Relaxed crystal structures

Ga2AlSbTe6 (R-3m), relaxed in r2SCAN+rVV10:
{"group": "R-3m", "cell": {"a": 4.051, "c": 61.019}, "sites": [["Ga", "6c", 0, 0, 0.2729], ["Al", "3a", 0, 0, 0], ["Sb", "3b", 0, 0, 0.5], ["Te", "6c", 0, 0, 0.0822], ["Te", "6c", 0, 0, 0.1969], ["Te", "6c", 0, 0, 0.3593]]}

Ga2AlSbTe6 (C2/m), relaxed in r2SCAN+rVV10:
{"group": "C2/m", "cell": {"a": 7.26, "b": 12.591, "c": 14.213, "beta": 89.88}, "sites": [["Sb", "4g", 0, 0.3333, 0], ["Te", "4i", 0.3006, 0, 0.1165], ["Te", "8j", 0.8521, 0.1488, 0.1142], ["Al", "4i", 0.3403, 0, 0.294], ["Ga", "8j", 0.8309, 0.1702, 0.2917], ["Te", "4i", 0.6704, 0, 0.3765], ["Te", "8j", 0.166, 0.1658, 0.3766]]}

Ga2AlSbTe6 (C2/m), relaxed in r2SCAN+rVV10:
{"group": "C2/m", "cell": {"a": 21.972, "b": 4.182, "c": 43.046, "beta": 90.58}, "sites": [["Te", "4i", 0.0604, 0, 0.0368], ["Te", "4i", 0.393, 0, 0.0526], ["Te", "4i", 0.7185, 0, 0.0384], ["Ga", "4i", 0.946, 0, 0.0227], ["Al", "4i", 0.2898, 0, 0.0237], ["Te", "4i", 0.056, 0, 0.2057], ["Te", "4i", 0.3887, 0, 0.219], ["Te", "4i", 0.7129, 0, 0.2066], ["Ga", "4i", 0.9425, 0, 0.1899], ["Al", "4i", 0.2838, 0, 0.1919], ["Te", "4i", 0.9374, 0, 0.1305], ["Te", "4i", 0.6033, 0, 0.1157], ["Te", "4i", 0.2778, 0, 0.1298], ["Ga", "4i", 0.0513, 0, 0.1459], ["Al", "4i", 0.7066, 0, 0.1444], ["Te", "4i", 0.2764, 0, 0.2928], ["Te", "4i", 0.6104, 0, 0.2917], ["Te", "4i", 0.945, 0, 0.2929], ["Ga", "4i", 0.0565, 0, 0.3198], ["Ga", "4i", 0.389, 0, 0.3199], ["Ga", "4i", 0.7206, 0, 0.3199], ["Te", "4i", 0.0538, 0, 0.3789], ["Te", "4i", 0.3865, 0, 0.3789], ["Te", "4i", 0.7203, 0, 0.379], ["Sb", "4i", 0.1645, 0, 0.424], ["Sb", "4i", 0.498, 0, 0.424], ["Sb", "4i", 0.8314, 0, 0.4244], ["Te", "4i", 0.2768, 0, 0.4648], ["Te", "4i", 0.6099, 0, 0.4645], ["Te", "4i", 0.9435, 0, 0.4646]]}

Ga2AlSbTe6 (P1), relaxed in r2SCAN+rVV10:
{"group": "P1", "cell": {"a": 7.313, "b": 7.348, "c": 14.208, "alpha": 85.31, "beta": 100.29, "gamma": 120.18}, "sites": [["Te", "1a", 0, 0, 0], ["Te", "1a", 0.3206, 0.6587, -0.0041], ["Te", "1a", 0.6497, 0.3182, 0.0063], ["Al", "1a", 0.0103, 0.3273, 0.0688], ["Al", "1a", 0.6835, 0.6642, 0.0633], ["Te", "1a", 0.4102, -0.0053, 0.2306], ["Te", "1a", 0.1051, 0.3227, 0.2576], ["Te", "1a", 0.7345, 0.6373, 0.2527], ["Ga", "1a", 0.753, -0.0143, 0.3053], ["Ga", "1a", 0.1216, 0.6758, 0.3061], ["Te", "1a", 0.8234, 0.0166, 0.4951], ["Te", "1a", 0.1396, 0.6531, 0.4958], ["Te", "1a", 0.5086, 0.3396, 0.4868], ["Ga", "1a", 0.1957, 0.0208, 0.5506], ["Ga", "1a", 0.5061, 0.6558, 0.5508], ["Te", "1a", 0.2081, -0.0364, 0.7356], ["Te", "1a", 0.6048, 0.6634, 0.7414], ["Te", "1a", 0.8982, 0.3377, 0.719], ["Sb", "1a", 0.6224, 0.0206, 0.8303], ["Sb", "1a", 0.2556, 0.3429, 0.8349]]}

Ga2AlSbTe6 (P1), relaxed in r2SCAN+rVV10:
{"group": "P1", "cell": {"a": 7.332, "b": 7.369, "c": 27.983, "alpha": 93.21, "beta": 84.57, "gamma": 120.28}, "sites": [["Te", "1a", 0, 0, 0], ["Te", "1a", 0.3355, 0.6737, 0.0102], ["Te", "1a", 0.6575, 0.3239, 0.0054], ["Al", "1a", 0.9807, 0.3318, 0.0376], ["Al", "1a", 0.6592, 0.6631, 0.0378], ["Te", "1a", 0.9825, 0.3247, 0.1329], ["Te", "1a", 0.6233, 0.6438, 0.1329], ["Te", "1a", 0.3036, 0.0095, 0.1287], ["Al", "1a", 0.6101, -0.0115, 0.1601], ["Al", "1a", 0.9768, 0.6759, 0.1606], ["Te", "1a", 0.5801, 0.0086, 0.2557], ["Te", "1a", 0.8914, 0.6429, 0.2556], ["Te", "1a", 0.2642, 0.3328, 0.2486], ["Ga", "1a", 0.9234, 0.0119, 0.2818], ["Ga", "1a", 0.2309, 0.6466, 0.2829], ["Te", "1a", 0.856, -0.0318, 0.3772], ["Te", "1a", 0.2236, 0.6565, 0.3784], ["Te", "1a", 0.5455, 0.3351, 0.371], ["Ga", "1a", 0.2132, 0.0064, 0.4044], ["Ga", "1a", 0.8507, 0.3174, 0.4044], ["Te", "1a", 0.1324, -0.0246, 0.4998], ["Te", "1a", 0.8203, 0.3422, 0.5], ["Te", "1a", 0.5024, 0.6613, 0.4924], ["Ga", "1a", 0.4738, -0.0211, 0.5259], ["Ga", "1a", 0.1609, 0.342, 0.5265], ["Te", "1a", 0.4624, -0.0102, 0.6214], ["Te", "1a", 0.0913, 0.3031, 0.6218], ["Te", "1a", 0.7796, 0.6719, 0.616], ["Ga", "1a", 0.0889, 0.6571, 0.6478], ["Ga", "1a", 0.4472, 0.3356, 0.6475], ["Te", "1a", 0.0773, 0.6408, 0.7422], ["Te", "1a", 0.4125, 0.3123, 0.7421], ["Te", "1a", 0.7414, -0.0232, 0.7411], ["Sb", "1a", 0.0457, -0.0243, 0.8047], ["Sb", "1a", 0.7215, 0.2814, 0.8087], ["Sb", "1a", 0.4108, 0.6637, 0.8058], ["Te", "1a", 0.3611, -0.0218, 0.8719], ["Te", "1a", 0.702, 0.6469, 0.8737], ["Te", "1a", 0.0361, 0.3129, 0.8734], ["Sb", "1a", 0.6924, -0.0237, 0.9326]]}

Ga2AlSbTe6 (P1), no spin, relaxed in r2SCAN+rVV10:
{"group": "P1", "cell": {"a": 7.326, "b": 7.369, "c": 27.957, "alpha": 93.2, "beta": 84.67, "gamma": 120.25}, "sites": [["Te", "1a", 0, 0, 0], ["Te", "1a", 0.3324, 0.6737, 0.0081], ["Te", "1a", 0.6517, 0.3217, 0.0041], ["Ga", "1a", 0.9754, 0.331, 0.0369], ["Ga", "1a", 0.6557, 0.6638, 0.037], ["Te", "1a", 0.9848, 0.3266, 0.1318], ["Te", "1a", 0.6173, 0.6405, 0.1319], ["Te", "1a", 0.3028, 0.0109, 0.1255], ["Ga", "1a", 0.6096, -0.0101, 0.1578], ["Ga", "1a", 0.9759, 0.6789, 0.1585], ["Te", "1a", 0.5766, 0.0141, 0.2537], ["Te", "1a", 0.8889, 0.6478, 0.2537], ["Te", "1a", 0.2597, 0.3371, 0.2464], ["Ga", "1a", 0.9194, 0.016, 0.2799], ["Ga", "1a", 0.2287, 0.6523, 0.281], ["Te", "1a", 0.8543, -0.0281, 0.3753], ["Te", "1a", 0.2225, 0.66, 0.3766], ["Te", "1a", 0.5448, 0.3363, 0.3678], ["Ga", "1a", 0.2123, 0.0104, 0.4021], ["Ga", "1a", 0.8495, 0.3215, 0.4026], ["Te", "1a", 0.1335, -0.018, 0.4979], ["Te", "1a", 0.8181, 0.3441, 0.4987], ["Te", "1a", 0.4991, 0.6652, 0.4915], ["Al", "1a", 0.4718, -0.0176, 0.5249], ["Al", "1a", 0.1592, 0.3463, 0.5253], ["Te", "1a", 0.4582, -0.0077, 0.6205], ["Te", "1a", 0.0931, 0.3082, 0.6209], ["Te", "1a", 0.7788, 0.6735, 0.6165], ["Al", "1a", 0.0879, 0.6585, 0.6483], ["Al", "1a", 0.447, 0.3382, 0.6479], ["Te", "1a", 0.0777, 0.6416, 0.7421], ["Te", "1a", 0.4127, 0.3132, 0.7419], ["Te", "1a", 0.7415, -0.0224, 0.7411], ["Sb", "1a", 0.0464, -0.0234, 0.8047], ["Sb", "1a", 0.7225, 0.2812, 0.8091], ["Sb", "1a", 0.4125, 0.6651, 0.806], ["Te", "1a", 0.3622, -0.0209, 0.872], ["Te", "1a", 0.7043, 0.6478, 0.8735], ["Te", "1a", 0.0381, 0.3139, 0.8736], ["Sb", "1a", 0.6949, -0.0235, 0.9329]]}

Ga2AlSbTe6 (P-1), relaxed in r2SCAN+rVV10:
{"group": "P-1", "cell": {"a": 7.358, "b": 7.37, "c": 28.215, "alpha": 93.04, "beta": 83.91, "gamma": 120.51}, "sites": [["Sb", "1a", 0, 0, 0], ["Te", "2i", 0.333, 0.0107, 0.0604], ["Te", "2i", 0.9829, 0.3208, 0.0726], ["Te", "2i", 0.6709, 0.6858, 0.075], ["Al", "2i", 0.998, 0.6781, 0.1001], ["Al", "2i", 0.3128, 0.3323, 0.1011], ["Te", "2i", 0.9539, 0.642, 0.1939], ["Te", "2i", 0.317, 0.3248, 0.1946], ["Te", "2i", 0.6341, 0.0117, 0.1913], ["Ga", "2i", 0.9386, -0.0123, 0.222], ["Ga", "2i", 0.3057, 0.674, 0.223], ["Te", "2i", 0.9015, -0.0035, 0.3165], ["Te", "2i", 0.2063, 0.6229, 0.3161], ["Te", "2i", 0.5832, 0.3185, 0.309], ["Ga", "2i", 0.2397, -0.0091, 0.3421], ["Ga", "2i", 0.5482, 0.6314, 0.3426], ["Te", "2i", 0.1917, 0.0002, 0.4356], ["Te", "2i", 0.5325, 0.6713, 0.4358], ["Te", "2i", 0.8603, 0.3378, 0.435], ["Sb", "1f", 0.5, 0, 0.5], ["Sb", "2i", 0.1515, 0.3504, 0.4992]]}

GaSbTe3 (C2/m), no spin, relaxed in r2SCAN+rVV10:
{"group": "C2/m", "cell": {"a": 7.379, "b": 12.818, "c": 14.364, "beta": 92.53}, "sites": [["Ga", "8j", 0.1817, 0.1612, 0.3079], ["Sb", "2a", 0, 0, 0], ["Sb", "2c", 0, 0, 0.5], ["Sb", "4g", 0, 0.3506, 0], ["Te", "4i", 0.3252, 0, 0.8734], ["Te", "4i", 0.347, 0, 0.3879], ["Te", "8j", 0.159, 0.156, 0.6462], ["Te", "8j", 0.178, 0.1673, 0.1251]]}

Ga2AlSbTe6 (P1), relaxed in r2SCAN+rVV10:
{"group": "P1", "cell": {"a": 7.347, "b": 7.353, "c": 41.044, "alpha": 88.5, "beta": 93.76, "gamma": 120.34}, "sites": [["Te", "1a", 0, 0, 0], ["Te", "1a", 0.3241, 0.6655, -0.0002], ["Te", "1a", 0.6502, 0.3239, -0.0007], ["Al", "1a", -0.0061, 0.3287, 0.0214], ["Al", "1a", 0.6695, 0.6658, 0.0206], ["Te", "1a", 0.0406, 0.3218, 0.0865], ["Te", "1a", 0.6779, 0.6371, 0.0857], ["Te", "1a", 0.3614, -0.0008, 0.0801], ["Al", "1a", 0.6843, -0.0165, 0.1039], ["Al", "1a", 0.0501, 0.6739, 0.1035], ["Te", "1a", 0.7122, 0.0052, 0.1692], ["Te", "1a", 0.0282, 0.6452, 0.1686], ["Te", "1a", 0.3929, 0.3296, 0.1657], ["Al", "1a", 0.0692, 0.0092, 0.1874], ["Al", "1a", 0.3799, 0.6453, 0.1878], ["Te", "1a", 0.0588, -0.0365, 0.2523], ["Te", "1a", 0.4252, 0.6529, 0.2528], ["Te", "1a", 0.7465, 0.3337, 0.2479], ["Ga", "1a", 0.4334, 0.0044, 0.2704], ["Ga", "1a", 0.069, 0.3125, 0.2708], ["Te", "1a", 0.4105, -0.0275, 0.3353], ["Te", "1a", 0.0995, 0.3395, 0.3359], ["Te", "1a", 0.7789, 0.6608, 0.3312], ["Ga", "1a", 0.7661, -0.0234, 0.3538], ["Ga", "1a", 0.4564, 0.3397, 0.3535], ["Te", "1a", 0.8155, -0.0167, 0.4189], ["Te", "1a", 0.4478, 0.2941, 0.4184], ["Te", "1a", 0.1352, 0.6627, 0.4139], ["Ga", "1a", 0.4593, 0.6436, 0.4368], ["Ga", "1a", 0.8214, 0.3336, 0.4365], ["Te", "1a", 0.4879, 0.6708, 0.5019], ["Te", "1a", 0.7989, 0.3037, 0.5015], ["Te", "1a", 0.1656, -0.0083, 0.4968], ["Ga", "1a", 0.1548, 0.3081, 0.5197], ["Ga", "1a", 0.8446, 0.6709, 0.5196], ["Te", "1a", 0.2032, 0.3137, 0.5847], ["Te", "1a", 0.8355, 0.6263, 0.5846], ["Te", "1a", 0.5199, -0.0077, 0.5799], ["Ga", "1a", 0.8462, -0.0233, 0.6026], ["Ga", "1a", 0.2079, 0.6623, 0.6028], ["Te", "1a", 0.8776, -0.0019, 0.6677], ["Te", "1a", 0.1893, 0.6264, 0.6677], ["Te", "1a", 0.5583, 0.3137, 0.6628], ["Ga", "1a", 0.2314, -0.007, 0.6848], ["Ga", "1a", 0.5496, 0.6323, 0.685], ["Te", "1a", 0.2266, -0.007, 0.7494], ["Te", "1a", 0.5597, 0.6608, 0.7494], ["Te", "1a", 0.893, 0.3262, 0.749], ["Sb", "1a", 0.588, 0.0117, 0.793], ["Sb", "1a", 0.2244, 0.3306, 0.7943], ["Sb", "1a", 0.9058, 0.6473, 0.7924], ["Te", "1a", 0.9259, -0.004, 0.8386], ["Te", "1a", 0.259, 0.6636, 0.8387], ["Te", "1a", 0.5951, 0.3295, 0.8387], ["Sb", "1a", 0.2792, 0.0003, 0.8932], ["Sb", "1a", 0.6113, 0.6639, 0.8934], ["Sb", "1a", 0.9455, 0.3323, 0.8906], ["Te", "1a", 0.632, 0.0016, 0.933], ["Te", "1a", 0.2938, 0.3377, 0.9342], ["Te", "1a", 0.9602, 0.6625, 0.9332]]}

Ga2AlSbTe6 (P1), relaxed in r2SCAN+rVV10:
{"group": "P1", "cell": {"a": 7.317, "b": 7.313, "c": 14.045, "alpha": 89.59, "beta": 90.46, "gamma": 120.18}, "sites": [["Te", "1a", 0, 0, 0], ["Te", "1a", 0.3261, 0.6717, -0.0082], ["Te", "1a", 0.6499, 0.3303, -0.0071], ["Al", "1a", -0.0094, 0.3336, 0.0584], ["Al", "1a", 0.6601, 0.6688, 0.0629], ["Te", "1a", 0.3316, 0.0078, 0.2315], ["Te", "1a", 0.0155, 0.3706, 0.2476], ["Te", "1a", 0.6495, 0.6816, 0.2516], ["Ga", "1a", 0.0163, 0.0219, 0.3014], ["Ga", "1a", 0.6514, 0.3286, 0.3048], ["Te", "1a", -0.0308, 0.0051, 0.4913], ["Te", "1a", 0.6543, 0.368, 0.493], ["Te", "1a", 0.3337, 0.6855, 0.483], ["Ga", "1a", 0.3156, 0.0051, 0.5462], ["Ga", "1a", 0.0039, 0.3685, 0.551], ["Te", "1a", 0.3352, -0.001, 0.7325], ["Te", "1a", -0.0611, 0.2915, 0.7373], ["Te", "1a", 0.6412, 0.6713, 0.7139], ["Sb", "1a", -0.0486, 0.6624, 0.8288], ["Sb", "1a", 0.3237, 0.3547, 0.8276]]}

Ga2AlSbTe6 (P1), relaxed in r2SCAN+rVV10:
{"group": "P1", "cell": {"a": 7.34, "b": 7.342, "c": 54.982, "alpha": 91.55, "beta": 87.7, "gamma": 120.35}, "sites": [["Te", "1a", 0, 0, 0], ["Te", "1a", 0.328, 0.6734, 0.0035], ["Te", "1a", 0.6582, 0.3275, -0.0004], ["Al", "1a", 0.9843, 0.3297, 0.0177], ["Al", "1a", 0.6618, 0.6671, 0.0172], ["Te", "1a", 0.9935, 0.3212, 0.066], ["Te", "1a", 0.6334, 0.6379, 0.0656], ["Te", "1a", 0.3189, 0.008, 0.0629], ["Al", "1a", 0.6266, -0.016, 0.0795], ["Al", "1a", 0.9952, 0.6754, 0.0792], ["Te", "1a", 0.6171, 0.0039, 0.1282], ["Te", "1a", 0.9321, 0.6425, 0.1276], ["Te", "1a", 0.2983, 0.329, 0.125], ["Al", "1a", 0.9641, 0.008, 0.1416], ["Al", "1a", 0.2733, 0.6435, 0.1421], ["Te", "1a", 0.9174, -0.0359, 0.19], ["Te", "1a", 0.2791, 0.6509, 0.1906], ["Te", "1a", 0.6045, 0.3308, 0.1876], ["Al", "1a", 0.2783, 0.0015, 0.2042], ["Al", "1a", 0.9142, 0.3105, 0.2044], ["Te", "1a", 0.216, -0.0313, 0.2524], ["Te", "1a", 0.9055, 0.3349, 0.2528], ["Te", "1a", 0.5877, 0.6578, 0.2492], ["Ga", "1a", 0.5606, -0.0278, 0.2664], ["Ga", "1a", 0.2529, 0.3373, 0.2661], ["Te", "1a", 0.5722, -0.0195, 0.3148], ["Te", "1a", 0.2043, 0.2913, 0.3144], ["Te", "1a", 0.8942, 0.6613, 0.3112], ["Ga", "1a", 0.2043, 0.641, 0.3283], ["Ga", "1a", 0.5677, 0.3314, 0.328], ["Te", "1a", 0.1944, 0.6686, 0.3768], ["Te", "1a", 0.5052, 0.3004, 0.3764], ["Te", "1a", 0.8757, -0.0101, 0.3729], ["Ga", "1a", 0.8504, 0.3056, 0.3902], ["Ga", "1a", 0.5409, 0.6684, 0.3899], ["Te", "1a", 0.8624, 0.3116, 0.4387], ["Te", "1a", 0.4944, 0.6225, 0.4382], ["Te", "1a", 0.1846, -0.0083, 0.4349], ["Ga", "1a", 0.4948, -0.0278, 0.4521], ["Ga", "1a", 0.8576, 0.6623, 0.4518], ["Te", "1a", 0.4844, 0.0001, 0.5006], ["Te", "1a", 0.7954, 0.632, 0.5002], ["Te", "1a", 0.1657, 0.321, 0.4968], ["Ga", "1a", 0.8308, -0.0003, 0.5138], ["Ga", "1a", 0.1405, 0.6371, 0.514], ["Te", "1a", 0.7843, -0.046, 0.5622], ["Te", "1a", 0.1524, 0.6431, 0.5625], ["Te", "1a", 0.4739, 0.3227, 0.5586], ["Ga", "1a", 0.1476, -0.0063, 0.5757], ["Ga", "1a", 0.7847, 0.304, 0.5758], ["Te", "1a", 0.0859, -0.0378, 0.6241], ["Te", "1a", 0.7737, 0.3307, 0.6243], ["Te", "1a", 0.4537, 0.6487, 0.6205], ["Ga", "1a", 0.4324, -0.0331, 0.6376], ["Ga", "1a", 0.1182, 0.3289, 0.6378], ["Te", "1a", 0.4387, -0.0239, 0.6861], ["Te", "1a", 0.0659, 0.2874, 0.6861], ["Te", "1a", 0.7547, 0.6587, 0.6825], ["Ga", "1a", 0.0681, 0.6423, 0.6991], ["Ga", "1a", 0.4288, 0.324, 0.699], ["Te", "1a", 0.0719, 0.6282, 0.7471], ["Te", "1a", 0.4037, 0.2945, 0.7471], ["Te", "1a", 0.7375, -0.0389, 0.747], ["Sb", "1a", 0.0471, -0.0408, 0.7796], ["Sb", "1a", 0.7277, 0.2762, 0.7804], ["Sb", "1a", 0.41, 0.641, 0.7796], ["Te", "1a", 0.3848, -0.0364, 0.8137], ["Te", "1a", 0.7179, 0.6323, 0.8139], ["Te", "1a", 0.0515, 0.2966, 0.8139], ["Sb", "1a", 0.7074, -0.036, 0.8525], ["Sb", "1a", 0.0379, 0.6302, 0.8544], ["Sb", "1a", 0.373, 0.2983, 0.8546], ["Te", "1a", 0.0281, -0.0351, 0.8846], ["Te", "1a", 0.6972, 0.2965, 0.8848], ["Te", "1a", 0.3659, 0.639, 0.8845], ["Te", "1a", 0.3505, -0.0226, 0.9291], ["Te", "1a", 0.6687, 0.6276, 0.9323], ["Te", "1a", 0.0298, 0.3096, 0.9325], ["Sb", "1a", 0.6756, -0.0275, 0.958], ["Sb", "1a", 0.0071, 0.6392, 0.9582]]}

Ga2AlSbTe6 (P1), no spin, relaxed in r2SCAN+rVV10:
{"group": "P1", "cell": {"a": 7.348, "b": 7.352, "c": 41.035, "alpha": 88.49, "beta": 93.78, "gamma": 120.33}, "sites": [["Te", "1a", 0, 0, 0], ["Te", "1a", 0.3243, 0.6664, -0.0001], ["Te", "1a", 0.6502, 0.324, -0.0008], ["Al", "1a", -0.006, 0.329, 0.0213], ["Al", "1a", 0.6694, 0.6658, 0.0206], ["Te", "1a", 0.0414, 0.3221, 0.0864], ["Te", "1a", 0.6793, 0.6376, 0.0857], ["Te", "1a", 0.3627, 0.0009, 0.0806], ["Al", "1a", 0.6858, -0.0163, 0.1041], ["Al", "1a", 0.0514, 0.674, 0.1038], ["Te", "1a", 0.714, 0.0071, 0.1692], ["Te", "1a", 0.0269, 0.6424, 0.1686], ["Te", "1a", 0.3949, 0.3295, 0.1646], ["Ga", "1a", 0.072, 0.0095, 0.1869], ["Ga", "1a", 0.3814, 0.6446, 0.1873], ["Te", "1a", 0.0624, -0.0359, 0.2518], ["Te", "1a", 0.4303, 0.6528, 0.2524], ["Te", "1a", 0.7498, 0.3339, 0.2476], ["Ga", "1a", 0.4363, 0.0037, 0.2699], ["Ga", "1a", 0.0734, 0.3134, 0.2703], ["Te", "1a", 0.4132, -0.0268, 0.3348], ["Te", "1a", 0.1024, 0.3404, 0.3354], ["Te", "1a", 0.7807, 0.6622, 0.3304], ["Ga", "1a", 0.769, -0.022, 0.3534], ["Ga", "1a", 0.4592, 0.3406, 0.3529], ["Te", "1a", 0.8188, -0.0157, 0.4184], ["Te", "1a", 0.4515, 0.2954, 0.4179], ["Te", "1a", 0.1383, 0.664, 0.4134], ["Ga", "1a", 0.4625, 0.6446, 0.4363], ["Ga", "1a", 0.825, 0.3349, 0.436], ["Te", "1a", 0.491, 0.6724, 0.5014], ["Te", "1a", 0.8026, 0.3059, 0.501], ["Te", "1a", 0.169, -0.0062, 0.4964], ["Ga", "1a", 0.1584, 0.3102, 0.5194], ["Ga", "1a", 0.8478, 0.6731, 0.5192], ["Te", "1a", 0.206, 0.3159, 0.5845], ["Te", "1a", 0.8377, 0.6282, 0.5841], ["Te", "1a", 0.5223, -0.0065, 0.5788], ["Ga", "1a", 0.848, -0.0211, 0.602], ["Ga", "1a", 0.2105, 0.6654, 0.6021], ["Te", "1a", 0.8789, -0.001, 0.6674], ["Te", "1a", 0.1939, 0.6332, 0.6673], ["Te", "1a", 0.5596, 0.3176, 0.6638], ["Al", "1a", 0.2322, -0.0032, 0.6852], ["Al", "1a", 0.5507, 0.6367, 0.6853], ["Te", "1a", 0.2254, -0.0095, 0.7495], ["Te", "1a", 0.5597, 0.6596, 0.7495], ["Te", "1a", 0.893, 0.3248, 0.749], ["Sb", "1a", 0.5884, 0.0102, 0.7928], ["Sb", "1a", 0.2231, 0.3281, 0.7942], ["Sb", "1a", 0.9054, 0.644, 0.7927], ["Te", "1a", 0.9255, -0.0057, 0.8385], ["Te", "1a", 0.2591, 0.6622, 0.8386], ["Te", "1a", 0.5943, 0.3277, 0.8387], ["Sb", "1a", 0.279, -0.0013, 0.8934], ["Sb", "1a", 0.6113, 0.6622, 0.8935], ["Sb", "1a", 0.9451, 0.3308, 0.8906], ["Te", "1a", 0.632, 0.0002, 0.9331], ["Te", "1a", 0.2936, 0.3362, 0.9342], ["Te", "1a", 0.96, 0.661, 0.9334]]}

Ga2AlSbTe6 (Cm), relaxed in r2SCAN+rVV10:
{"group": "Cm", "cell": {"a": 7.206, "b": 12.462, "c": 7.452, "beta": 90.16}, "sites": [["Ga", "4b", 0, 0.1654, 0], ["Al", "2a", 0.4953, 0, 0.0025], ["Sb", "2a", 0.1678, 0, 0.5348], ["Te", "2a", 0.5304, 0, 0.6637], ["Te", "2a", 0.8298, 0, 0.1622], ["Te", "4b", 0.3334, 0.1681, 0.1637], ["Te", "4b", 0.4863, 0.3185, 0.661]]}

Ga2AlSbTe6 (P21/c), relaxed in r2SCAN+rVV10:
{"group": "P2_1/c", "cell": {"a": 8.329, "b": 7.35, "c": 21.875, "beta": 101.91}, "sites": [["Ga", "4e", 0.0766, 0.1672, 0.1322], ["Ga", "4e", 0.1013, 0.718, 0.7193], ["Al", "4e", 0.4229, 0.6553, 0.3627], ["Sb", "4e", 0.2588, 0.0063, 0.9981], ["Te", "4e", 0.0484, 0.6779, 0.5944], ["Te", "4e", 0.1633, 0.1288, 0.2549], ["Te", "4e", 0.2032, 0.6605, 0.9104], ["Te", "4e", 0.3033, 0.1658, 0.5833], ["Te", "4e", 0.3709, 0.6044, 0.2439], ["Te", "4e", 0.4581, 0.1702, 0.92]]}
